Relaxed structures: Fm-3m TaC(100) on P-1 HfZrO4(001) [baddeleyite (001)]

5 cells of TaC(100) on 2 of HfZrO4(001), with [031] along [1-10]; the film is strained by +4.3% and +2.7% in the plane and −0.9% along its normal. The learned potential PET-MAD placed the film on the substrate, for up to three pairs of terminations. DFT then relaxed up to 6 Å on each side of the interface, with the rest of the substrate held and the rest of the film rigid, and the same atoms of each slab alone.

The interface (30 C, 16 Hf, 64 O, 30 Ta and 16 Zr atoms), relaxed in r2SCAN+rVV10:
156
Lattice="-5.1058 5.1936 0 -5.1307 -5.1936 0 0 0 48" pbc="T T F"
O -7.01 -1.061 7.432
O -1.892 -1.061 7.432
O -4.662 -3.581 7.752
O -4.649 1.612 7.752
Hf -3.125 -2.327 8.356
Hf -3.113 2.866 8.356
Zr -5.858 0.219 8.56
Zr -0.74 0.219 8.56
O -4.362 -1.016 9.096
O -4.349 4.178 9.096
O -7.433 1.336 9.492
O -2.315 1.336 9.492
O -7.093 -1.351 10.014
O -1.974 -1.351 10.014
O -5.138 -4.221 10.531
O -5.126 0.973 10.531
Zr -8.574 -0.189 10.925
Zr -3.456 -0.189 10.925
Hf -6.318 -2.779 11.308
Hf -6.305 2.415 11.308
O -4.654 -1.647 11.672
O -4.642 3.546 11.672
O -7.881 1.329 12.258
O -2.763 1.329 12.258
O -7.433 -1.22 12.575
O -2.314 -1.22 12.575
O -5.581 -3.424 13.246
O -5.569 1.769 13.246
Hf -3.854 -2.354 13.523
Hf -3.841 2.839 13.523
Zr -6.75 0.25 13.951
Zr -1.632 0.25 13.951
O -5.022 -0.838 14.227
O -5.01 4.355 14.227
O -8.329 1.379 14.939
O -3.211 1.379 14.939
O -7.831 -1.323 15.155
O -2.713 -1.323 15.155
O -6.02 0.894 15.867
O -0.902 0.894 15.867
Zr -9.411 -0.194 16.142
Zr -4.292 -0.194 16.142
Hf -7.201 -2.783 16.57
Hf -7.189 2.41 16.57
O -5.474 -1.713 16.847
O -5.461 3.48 16.847
O -8.753 1.296 17.551
O -3.635 1.296 17.551
O -8.27 -1.251 17.767
O -3.152 -1.251 17.767
O -6.444 -3.435 18.47
O -6.431 1.758 18.47
Hf -4.716 -2.366 18.747
Hf -4.704 2.828 18.747
Zr -7.612 0.239 19.175
Zr -2.494 0.239 19.175
O -5.885 -0.85 19.451
O -5.872 4.344 19.451
O -4.086 -3.826 20.163
O -4.074 1.368 20.163
O -8.694 -1.334 20.379
O -3.575 -1.334 20.379
O -6.883 0.883 21.091
O -1.764 0.883 21.091
Zr -5.155 -0.206 21.366
Zr -5.142 4.988 21.366
Hf -2.945 -2.794 21.794
Hf -2.933 2.399 21.794
O -6.336 -1.725 22.071
O -6.324 3.469 22.071
O -4.526 -3.878 22.76
O -4.483 1.275 22.772
O -4.02 3.959 22.904
O -3.995 -1.241 23.022
O -7.261 1.676 23.617
O -2.185 1.694 23.761
Hf -5.532 2.78 23.945
Hf -5.602 -2.358 23.997
Zr -8.578 0.26 24.404
Zr -3.349 0.14 24.452
O -6.756 -0.855 24.735
O -1.857 -1.279 25.121
O -5.148 -3.897 25.281
O -4.862 1.3 25.345
O -4.217 3.721 25.337
O -4.415 -1.252 25.661
O -7.735 1.04 26.156
Zr -6.046 -0.166 26.559
Hf -2.583 -2.247 26.838
O -2.883 0.837 26.987
Hf -4.052 2.662 27.015
Zr -5.973 -4.018 27.204
O -7.178 -1.807 27.341
O -5.929 1.798 27.503
O -5.282 4.476 27.493
O -4.356 -2.755 27.58
C -2.178 -1.642 29.363
C -5.174 -0.548 29.371
C -4.08 2.516 29.441
C -6.206 -3.775 29.482
Ta -7.17 -1.52 29.528
C -8.228 0.422 29.455
Ta -4.133 -2.763 29.584
Ta -3.189 0.402 29.564
Ta -6.269 1.495 29.566
Ta -5.075 4.559 29.57
C -3.125 0.431 31.649
Ta -6.131 -3.755 31.68
C -4.166 -2.665 31.725
C -7.212 -1.654 31.677
Ta -2.141 -1.708 31.675
Ta -5.231 -0.571 31.679
Ta -8.233 0.436 31.725
C -6.167 1.486 31.704
Ta -4.118 2.582 31.673
C -5.173 4.579 31.709
C -6.211 -3.721 33.902
Ta -4.154 -2.687 33.881
Ta -7.21 -1.639 33.873
C -2.105 -1.636 33.892
C -5.168 -0.597 33.893
C -8.239 0.435 33.914
Ta -3.127 0.437 33.863
Ta -6.186 1.49 33.876
C -4.133 2.507 33.895
Ta -5.163 4.587 33.874
Ta -6.203 -3.718 36.094
C -4.153 -2.679 36.094
C -7.221 -1.641 36.094
Ta -2.103 -1.64 36.094
Ta -5.172 -0.602 36.094
Ta -8.24 0.437 36.094
C -3.122 0.437 36.094
C -6.19 1.476 36.094
Ta -4.14 2.514 36.094
C -5.159 4.592 36.094
C -6.202 -3.719 38.319
Ta -4.152 -2.68 38.253
Ta -7.221 -1.641 38.253
C -2.102 -1.642 38.319
C -5.171 -0.603 38.319
C -8.239 0.436 38.319
Ta -3.121 0.436 38.253
Ta -6.19 1.475 38.253
C -4.139 2.513 38.319
Ta -5.159 4.591 38.253
Ta -6.2 -3.716 40.358
Ta -2.1 -1.639 40.358
Ta -5.169 -0.6 40.358
Ta -8.237 0.439 40.358
Ta -4.138 2.516 40.358
C -4.15 -2.681 40.562
C -7.219 -1.642 40.562
C -3.119 0.435 40.562
C -6.188 1.474 40.562
C -5.157 4.59 40.562

The strained slab of Fm-3m TaC(100) alone (30 C and 30 Ta atoms), relaxed in r2SCAN+rVV10:
60
Lattice="-5.1058 5.1936 0 -5.1307 -5.1936 0 0 0 25.6" pbc="T T F"
C -6.199 -3.698 7.257
C -2.1 -1.621 7.257
C -5.168 -0.582 7.257
C -8.237 0.457 7.257
C -4.137 2.534 7.257
Ta -4.149 -2.659 7.424
Ta -7.218 -1.621 7.424
Ta -3.118 0.457 7.424
Ta -6.187 1.495 7.424
Ta -5.156 4.611 7.424
Ta -6.199 -3.698 9.527
C -4.149 -2.66 9.469
C -7.218 -1.621 9.469
Ta -2.1 -1.621 9.527
Ta -5.168 -0.582 9.527
Ta -8.237 0.457 9.527
C -3.118 0.456 9.469
C -6.187 1.495 9.469
Ta -4.137 2.534 9.527
C -5.156 4.611 9.469
C -6.199 -3.697 11.715
Ta -4.149 -2.659 11.676
Ta -7.218 -1.62 11.676
C -2.099 -1.62 11.715
C -5.168 -0.581 11.715
C -8.236 0.458 11.715
Ta -3.118 0.458 11.676
Ta -6.187 1.496 11.676
C -4.137 2.535 11.715
Ta -5.155 4.612 11.676
Ta -6.199 -3.698 13.899
C -4.149 -2.66 13.899
C -7.218 -1.621 13.899
Ta -2.1 -1.621 13.899
Ta -5.168 -0.582 13.899
Ta -8.236 0.457 13.899
C -3.118 0.457 13.899
C -6.187 1.495 13.899
Ta -4.137 2.534 13.899
C -5.156 4.611 13.899
C -6.198 -3.7 16.124
Ta -4.149 -2.66 16.058
Ta -7.217 -1.622 16.058
C -2.099 -1.622 16.124
C -5.167 -0.584 16.124
C -8.236 0.455 16.124
Ta -3.118 0.456 16.058
Ta -6.186 1.494 16.058
C -4.136 2.533 16.124
Ta -5.155 4.61 16.058
Ta -6.197 -3.697 18.163
Ta -2.097 -1.619 18.163
Ta -5.166 -0.581 18.163
Ta -8.234 0.458 18.163
Ta -4.134 2.536 18.163
C -4.147 -2.661 18.367
C -7.215 -1.622 18.367
C -3.116 0.455 18.367
C -6.184 1.494 18.367
C -5.153 4.61 18.367

The interface (30 C, 16 Hf, 64 O, 30 Ta and 16 Zr atoms), relaxed in r2SCAN+rVV10:
156
Lattice="-5.1058 5.1936 0 -5.1307 -5.1936 0 0 0 48" pbc="T T F"
O -7.438 -1.474 7.387
O -2.32 -1.474 7.387
O -5.143 -4.119 7.73
O -5.13 1.075 7.73
Zr -8.68 -0.184 8.284
Zr -3.561 -0.184 8.284
Hf -6.309 -2.714 8.565
Hf -6.297 2.479 8.565
O -4.774 -1.516 9.046
O -4.761 3.677 9.046
O -7.875 1.356 9.453
O -2.757 1.356 9.453
O -7.499 -1.195 9.958
O -2.381 -1.195 9.958
O -5.559 -3.468 10.494
O -5.547 1.725 10.494
Hf -3.865 -2.338 10.869
Hf -3.852 2.856 10.869
Zr -6.73 0.26 11.25
Zr -1.612 0.26 11.25
O -5.064 -0.885 11.614
O -5.051 4.308 11.614
O -8.319 1.36 12.21
O -3.2 1.36 12.21
O -7.856 -1.332 12.52
O -2.737 -1.332 12.52
O -6.02 0.894 13.206
O -0.902 0.894 13.206
Zr -9.411 -0.194 13.481
Zr -4.292 -0.194 13.481
Hf -7.201 -2.783 13.909
Hf -7.189 2.41 13.909
O -5.474 -1.713 14.186
O -5.461 3.48 14.186
O -8.753 1.296 14.889
O -3.635 1.296 14.889
O -8.27 -1.251 15.105
O -3.152 -1.251 15.105
O -6.444 -3.435 15.809
O -6.431 1.758 15.809
Hf -4.716 -2.366 16.086
Hf -4.704 2.828 16.086
Zr -7.612 0.239 16.514
Zr -2.494 0.239 16.514
O -5.885 -0.85 16.789
O -5.872 4.344 16.789
O -4.086 -3.826 17.501
O -4.074 1.368 17.501
O -8.694 -1.334 17.717
O -3.575 -1.334 17.717
O -6.883 0.883 18.43
O -1.764 0.883 18.43
Zr -5.155 -0.206 18.705
Zr -5.142 4.988 18.705
Hf -2.945 -2.794 19.133
Hf -2.933 2.399 19.133
O -6.336 -1.725 19.41
O -6.324 3.469 19.41
O -4.51 -3.909 20.113
O -4.497 1.284 20.113
O -4.014 -1.262 20.329
O -4.002 3.932 20.329
O -7.294 1.747 21.033
O -2.175 1.747 21.033
Hf -5.579 -2.377 21.31
Hf -5.566 2.817 21.31
Zr -8.475 0.228 21.738
Zr -3.357 0.228 21.738
O -6.747 -0.861 22.013
O -1.629 -0.861 22.013
O -4.946 -3.839 22.707
O -4.923 1.345 22.688
O -4.453 -1.332 22.945
O -4.45 3.852 22.959
O -2.567 0.895 23.581
O -7.707 0.978 23.678
Zr -0.9 -0.265 24.037
Zr -6.024 -0.176 23.963
Hf -3.864 -2.75 24.291
Hf -3.836 2.351 24.309
O -7.277 -1.648 24.68
O -2.355 -1.518 25.026
O -5.389 1.324 25.195
O -5.119 -4.023 25.292
O -4.911 -1.337 25.595
O -4.834 3.761 25.576
O -2.732 1.338 26.077
Hf -6.705 -2.304 26.538
Zr -3.28 -0.506 26.789
Hf -5.796 2.332 27.005
Zr -9.466 0.285 27.176
O -7.628 1.536 27.218
O -1.258 -0.746 27.447
O -8.214 -1.354 27.461
O -4.749 0.615 27.545
O -5.236 -3.032 27.609
C -3.418 -1.576 29.379
C -2.38 1.48 29.439
C -5.466 2.522 29.392
C -6.471 -0.601 29.541
C -9.517 0.392 29.477
Ta -5.416 -2.544 29.6
Ta -8.451 -1.75 29.567
Ta -1.47 -0.497 29.569
Ta -4.467 0.434 29.582
Ta -7.475 1.443 29.577
C -5.447 -2.672 31.732
C -8.528 -1.619 31.705
Ta -3.424 -1.572 31.705
Ta -6.469 -0.591 31.749
C -1.348 -0.589 31.709
Ta -9.545 0.436 31.68
C -4.438 0.461 31.739
C -7.508 1.494 31.696
Ta -2.375 1.499 31.719
Ta -5.452 2.507 31.667
Ta -5.451 -2.661 33.902
Ta -8.534 -1.632 33.899
C -3.404 -1.621 33.917
C -6.479 -0.584 33.936
Ta -1.36 -0.576 33.895
C -9.544 0.45 33.911
Ta -4.43 0.458 33.914
Ta -7.49 1.491 33.871
C -2.372 1.492 33.925
C -5.449 2.534 33.907
C -5.458 -2.662 36.115
C -8.527 -1.623 36.115
Ta -3.408 -1.623 36.115
Ta -6.477 -0.584 36.115
C -1.359 -0.584 36.115
Ta -9.545 0.454 36.115
C -4.427 0.454 36.115
C -7.496 1.493 36.115
Ta -2.377 1.493 36.115
Ta -5.446 2.532 36.115
Ta -5.458 -2.663 38.273
Ta -8.526 -1.624 38.273
C -3.407 -1.624 38.34
C -6.476 -0.586 38.34
Ta -1.358 -0.585 38.273
C -9.544 0.453 38.34
Ta -4.427 0.454 38.273
Ta -7.495 1.492 38.273
C -2.376 1.492 38.34
C -5.445 2.53 38.34
Ta -3.406 -1.621 40.379
Ta -6.474 -0.583 40.379
Ta -9.543 0.456 40.379
Ta -2.375 1.495 40.379
Ta -5.443 2.533 40.379
C -5.456 -2.663 40.583
C -8.524 -1.624 40.583
C -1.356 -0.586 40.583
C -4.425 0.453 40.583
C -7.493 1.492 40.583
